Relaxed structures from a DFT study of atomic N adsorbed on Ni-terminated δ-Ni2Si(100) (axes b < a < c)

They can include metastable forms and reference structures, such as a clean host or a free molecule. Learned potentials proposed many of the starting structures, and made any amorphous part.

A slab (NNi48Si24), relaxed in rev-vdW-DF2 with the first 32 atoms held:
73
Lattice="10.2355 0 0 -0.551 10.2207 0 0 0 20" pbc="T T F"
Ni 0.311 1.679 6
Ni 7.85 4.234 6
Ni 5.154 6.789 6
Ni 2.457 9.344 6
Ni 4.737 0.949 6.646
Ni 2.041 3.504 6.646
Ni 9.58 6.059 6.646
Ni 6.883 8.614 6.646
Si 9.008 0.055 6.872
Si 6.311 2.61 6.872
Si 3.615 5.165 6.872
Si 0.918 7.72 6.872
Si 2.542 1.332 7.232
Si -0.155 3.887 7.232
Si 7.384 6.443 7.232
Si 4.687 8.998 7.232
Ni 8.507 2.226 7.459
Ni 5.81 4.782 7.459
Ni 3.114 7.337 7.459
Ni 0.417 9.892 7.459
Ni 6.777 0.401 8.104
Ni 4.081 2.956 8.104
Ni 1.384 5.511 8.104
Ni 8.923 8.067 8.104
Ni 0.762 2.154 8.508
Ni 8.3 4.709 8.508
Ni 5.604 7.264 8.508
Ni 2.907 9.819 8.508
Ni 9.268 0.329 9.154
Ni 6.571 2.884 9.154
Ni 3.874 5.439 9.154
Ni 1.178 7.994 9.154
Si 2.3 3.777 9.331
Si 4.992 1.226 9.357
Si 9.843 6.328 9.357
Si 7.146 8.891 9.355
Si 8.738 2.486 9.761
Si 6.033 5.023 9.781
Si 3.342 7.573 9.782
Si 0.662 10.137 9.761
Ni 2.779 1.584 9.944
Ni 0.083 4.138 9.944
Ni 7.618 6.703 9.915
Ni 4.935 9.246 9.914
Ni 4.505 3.406 10.544
Ni 1.813 5.956 10.544
Ni 7.198 0.859 10.568
Ni 9.358 8.51 10.57
Ni 7.887 4.321 11.009
Ni 2.54 9.39 11.009
Ni 0.365 1.738 11.067
Ni 5.176 6.815 11.058
Ni 4.718 0.938 11.603
Ni 2.048 3.514 11.559
Ni 9.567 6.04 11.604
Ni 6.833 8.562 11.615
Si 9.094 0.145 11.929
Ni 8.445 2.297 12.181
Ni 5.794 4.728 12.238
Si 7.373 6.365 12.214
Ni 3.058 7.321 12.238
Si 4.61 8.986 12.213
Ni 0.489 9.835 12.181
Si 2.524 1.36 12.275
Si 6.2 2.512 12.325
Si -0.129 3.874 12.275
Si 3.57 5.121 12.266
Si 0.824 7.606 12.326
Ni 6.742 0.296 12.946
Ni 4.022 2.951 12.932
Ni 1.38 5.455 12.933
Ni 8.816 8.024 12.948
N 7.722 9.501 13.238

A slab (NNi48Si24), relaxed in rev-vdW-DF2 with the first 32 atoms held:
73
Lattice="10.2355 0 0 -0.551 10.2207 0 0 0 20" pbc="T T F"
Ni 0.311 1.679 6
Ni 7.85 4.234 6
Ni 5.154 6.789 6
Ni 2.457 9.344 6
Ni 4.737 0.949 6.646
Ni 2.041 3.504 6.646
Ni 9.58 6.059 6.646
Ni 6.883 8.614 6.646
Si 9.008 0.055 6.872
Si 6.311 2.61 6.872
Si 3.615 5.165 6.872
Si 0.918 7.72 6.872
Si 2.542 1.332 7.232
Si -0.155 3.887 7.232
Si 7.384 6.443 7.232
Si 4.687 8.998 7.232
Ni 8.507 2.226 7.459
Ni 5.81 4.782 7.459
Ni 3.114 7.337 7.459
Ni 0.417 9.892 7.459
Ni 6.777 0.401 8.104
Ni 4.081 2.956 8.104
Ni 1.384 5.511 8.104
Ni 8.923 8.067 8.104
Ni 0.762 2.154 8.508
Ni 8.3 4.709 8.508
Ni 5.604 7.264 8.508
Ni 2.907 9.819 8.508
Ni 9.268 0.329 9.154
Ni 6.571 2.884 9.154
Ni 3.874 5.439 9.154
Ni 1.178 7.994 9.154
Si 4.997 1.212 9.336
Si 2.298 3.771 9.314
Si 7.134 8.892 9.335
Si 9.844 6.347 9.382
Si 8.727 2.489 9.777
Si 6.061 5.021 9.779
Si 3.341 7.585 9.76
Si 0.65 10.126 9.796
Ni 2.774 1.565 9.922
Ni 0.096 4.168 9.915
Ni 7.622 6.697 9.928
Ni 4.905 9.24 9.936
Ni 7.183 0.861 10.538
Ni 4.538 3.353 10.52
Ni 9.322 8.517 10.547
Ni 1.84 6.009 10.604
Ni 0.326 1.774 10.995
Ni 7.967 4.338 11.048
Ni 5.127 6.8 11.05
Ni 2.428 9.239 11.134
Ni 2.028 3.45 11.531
Ni 6.808 8.571 11.548
Ni 4.668 0.874 11.565
Ni 9.648 6.095 11.641
Si 3.629 5.043 11.999
Si 8.844 0.02 12.207
Ni 8.462 2.241 12.209
Si -0.125 3.874 12.247
Ni 5.85 4.715 12.194
Ni 0.284 9.975 12.192
Si 2.513 1.29 12.262
Si 6.213 2.486 12.267
Si 7.382 6.43 12.251
Si 4.645 8.935 12.266
Si 0.778 7.829 12.418
Ni 3.172 7.214 12.552
Ni 6.692 0.336 12.899
Ni 4.033 2.904 12.871
Ni 8.785 8.111 12.905
Ni 1.499 5.373 12.983
N 1.699 7.043 13.651
